Relaxed surfaces of Zn4MgO5 (Pna21)

Miller indices refer to the conventional cell with roughly a = 5.7 Å, b = 16.3 Å, c = 5.2 Å. A slab's termination, or an adsorbate's site, needn't be the most stable one. Unless it was free, the lattice is the bulk crystal's, which may come from another functional.

A (100) slab with OH added as an adsorbate (1 H, 8 Mg, 41 O and 32 Zn atoms, net moment 0.9 μB), relaxed in r2SCAN with the first 50 atoms held:
82
Lattice="5.1916 0 0 0 16.2059 0 0 0 23.6902" pbc="T T F"
O 1.971 6.492 5.945
O 1.962 9.725 5.938
O 1.982 12.958 5.928
O 1.99 0.003 5.952
O 1.981 3.231 5.957
Mg 0.092 9.724 6.101
Zn 0.177 16.2 6.244
Zn 0.171 3.245 6.27
Zn 0.157 6.475 6.29
Zn 0.166 12.97 6.261
Zn 2.567 4.862 6.743
Zn 2.587 14.58 6.739
Mg 2.607 1.619 6.772
Zn 2.569 8.119 6.767
Zn 2.574 11.334 6.757
O 4.558 1.613 6.878
O 4.539 4.855 6.891
O 4.555 8.116 6.857
O 4.559 11.339 6.85
O 4.563 14.588 6.901
O 1.972 1.619 8.689
O 1.956 4.872 8.713
O 1.957 8.097 8.718
O 1.951 11.344 8.707
O 1.948 14.582 8.706
Zn 0.006 1.618 8.809
Zn 5.19 4.862 8.811
Zn 5.184 8.114 8.774
Zn 5.172 11.339 8.776
Mg 5.176 14.583 8.801
Zn 2.556 3.25 9.616
Mg 2.568 6.484 9.63
Zn 2.565 9.723 9.615
Zn 2.57 12.963 9.615
Zn 2.569 16.2 9.617
O 4.544 3.236 9.682
O 4.54 6.491 9.676
O 4.548 9.726 9.684
O 4.55 12.962 9.679
O 4.554 16.202 9.684
O 1.958 0.003 11.506
O 1.955 3.244 11.511
O 1.953 6.48 11.506
O 1.944 9.715 11.514
O 1.948 12.97 11.508
Zn 5.165 0.006 11.574
Zn 5.165 3.243 11.576
Zn 5.161 6.483 11.575
Mg 5.164 9.722 11.561
Zn 5.152 12.956 11.574
Zn 2.563 4.867 12.397
O 4.52 4.859 12.425
Zn 2.59 11.336 12.387
Zn 2.601 14.595 12.387
O 4.544 1.617 12.479
Mg 2.565 1.661 12.461
Zn 2.564 8.055 12.491
O 4.542 8.107 12.476
O 4.551 11.335 12.477
O 4.567 14.584 12.5
O 1.831 4.884 14.156
O 1.941 11.325 14.316
O 1.967 14.622 14.332
O 1.959 1.723 14.396
Zn 5.159 1.667 14.435
Zn 5.094 4.909 14.354
O 1.934 7.996 14.42
Zn 5.14 8.062 14.424
Zn 5.152 11.334 14.443
Mg 0.004 14.602 14.413
Zn 2.708 9.66 14.912
Zn 2.751 12.959 14.906
Zn 2.741 0.074 14.96
O 4.47 3.282 15.104
O 4.571 0.027 15.209
O 4.453 6.473 15.181
O 4.536 9.702 15.22
O 4.567 12.975 15.213
Zn 2.564 3.424 15.269
Mg 2.538 6.288 15.353
O 2.355 4.778 16.692
H 2.995 4.677 17.401

A (100) slab with OH added as an adsorbate (1 H, 8 Mg, 41 O and 32 Zn atoms, net moment 1 μB), relaxed in HSE06+D4 with the first 50 atoms held:
82
Lattice="5.1916 0 0 0 16.2059 0 0 0 23.6902" pbc="T T F"
O 1.971 6.492 5.945
O 1.962 9.725 5.938
O 1.982 12.958 5.928
O 1.99 0.003 5.952
O 1.981 3.231 5.957
Mg 0.092 9.724 6.101
Zn 0.177 16.2 6.244
Zn 0.171 3.245 6.27
Zn 0.157 6.475 6.29
Zn 0.166 12.97 6.261
Zn 2.567 4.862 6.743
Zn 2.587 14.58 6.739
Mg 2.607 1.619 6.772
Zn 2.569 8.119 6.767
Zn 2.574 11.334 6.757
O 4.558 1.613 6.878
O 4.539 4.855 6.891
O 4.555 8.116 6.857
O 4.559 11.339 6.85
O 4.563 14.588 6.901
O 1.972 1.619 8.689
O 1.956 4.872 8.713
O 1.957 8.097 8.718
O 1.951 11.344 8.707
O 1.948 14.582 8.706
Zn 0.006 1.618 8.809
Zn 5.19 4.862 8.811
Zn 5.184 8.114 8.774
Zn 5.172 11.339 8.776
Mg 5.176 14.583 8.801
Zn 2.556 3.25 9.616
Mg 2.568 6.484 9.63
Zn 2.565 9.723 9.615
Zn 2.57 12.963 9.615
Zn 2.569 16.2 9.617
O 4.544 3.236 9.682
O 4.54 6.491 9.676
O 4.548 9.726 9.684
O 4.55 12.962 9.679
O 4.554 16.202 9.684
O 1.958 0.003 11.506
O 1.955 3.244 11.511
O 1.953 6.48 11.506
O 1.944 9.715 11.514
O 1.948 12.97 11.508
Zn 5.165 0.006 11.574
Zn 5.165 3.243 11.576
Zn 5.161 6.483 11.575
Mg 5.164 9.722 11.561
Zn 5.152 12.956 11.574
Mg 2.563 1.655 12.433
O 4.527 4.845 12.426
Zn 2.57 4.877 12.37
Zn 2.59 11.326 12.379
Zn 2.598 14.581 12.376
O 4.535 1.625 12.498
Zn 2.569 8.057 12.49
O 4.543 8.108 12.462
O 4.548 11.339 12.458
O 4.564 14.599 12.501
O 1.878 4.872 14.147
Zn 5.154 5.032 14.292
O 1.937 11.311 14.299
O 1.955 14.602 14.316
Zn 0.022 1.526 14.363
O 1.985 1.688 14.381
O 1.938 7.974 14.417
Zn 5.132 8.064 14.439
Zn 5.145 11.324 14.428
Mg 5.191 14.57 14.407
Zn 2.694 9.641 14.923
Zn 2.737 12.927 14.907
Zn 2.747 0.014 14.961
O 4.477 3.251 14.961
O 4.461 6.475 15.227
O 4.522 9.711 15.213
O 4.553 12.971 15.197
O 4.575 16.194 15.235
Zn 2.476 3.395 15.254
Mg 2.571 6.278 15.35
O 2.331 4.707 16.676
H 2.816 4.594 17.49

A (100) slab (8 Mg, 40 O and 32 Zn atoms), relaxed in HSE06+D4 with the first 50 atoms held:
80
Lattice="5.1916 0 0 0 16.2059 0 0 0 23.6902" pbc="T T F"
O 1.971 6.492 5.945
O 1.962 9.725 5.938
O 1.982 12.958 5.928
O 1.99 0.003 5.952
O 1.981 3.231 5.957
Mg 0.092 9.724 6.101
Zn 0.177 16.2 6.244
Zn 0.171 3.245 6.27
Zn 0.157 6.475 6.29
Zn 0.166 12.97 6.261
Zn 2.567 4.862 6.743
Zn 2.587 14.58 6.739
Mg 2.607 1.619 6.772
Zn 2.569 8.119 6.767
Zn 2.574 11.334 6.757
O 4.558 1.613 6.878
O 4.539 4.855 6.891
O 4.555 8.116 6.857
O 4.559 11.339 6.85
O 4.563 14.588 6.901
O 1.972 1.619 8.689
O 1.956 4.872 8.713
O 1.957 8.097 8.718
O 1.951 11.344 8.707
O 1.948 14.582 8.706
Zn 0.006 1.618 8.809
Zn 5.19 4.862 8.811
Zn 5.184 8.114 8.774
Zn 5.172 11.339 8.776
Mg 5.176 14.583 8.801
Zn 2.556 3.25 9.616
Mg 2.568 6.484 9.63
Zn 2.565 9.723 9.615
Zn 2.57 12.963 9.615
Zn 2.569 16.2 9.617
O 4.544 3.236 9.682
O 4.54 6.491 9.676
O 4.548 9.726 9.684
O 4.55 12.962 9.679
O 4.554 16.202 9.684
O 1.958 0.003 11.506
O 1.955 3.244 11.511
O 1.953 6.48 11.506
O 1.944 9.715 11.514
O 1.948 12.97 11.508
Zn 5.165 0.006 11.574
Zn 5.165 3.243 11.576
Zn 5.161 6.483 11.575
Mg 5.164 9.722 11.561
Zn 5.152 12.956 11.574
Mg 2.58 1.623 12.377
Zn 2.578 4.867 12.405
Zn 2.591 8.092 12.406
Zn 2.595 11.344 12.371
Zn 2.6 14.588 12.374
O 4.538 1.624 12.473
O 4.547 4.862 12.476
O 4.553 8.111 12.462
O 4.551 11.331 12.466
O 4.564 14.586 12.493
O 1.972 1.617 14.271
O 1.969 4.868 14.328
O 1.967 8.09 14.321
O 1.952 11.351 14.29
O 1.96 14.592 14.301
Zn 5.186 1.623 14.433
Zn 5.175 4.872 14.422
Zn 5.171 8.088 14.41
Zn 5.17 11.346 14.431
Mg 0.012 14.587 14.4
Zn 2.767 0.005 14.937
Zn 2.757 3.235 14.922
Zn 2.75 9.73 14.903
Zn 2.763 12.963 14.919
Mg 2.695 6.482 15.062
O 4.575 3.245 15.239
O 4.557 6.482 15.233
O 4.567 9.716 15.224
O 4.576 12.979 15.208
O 4.583 16.198 15.212
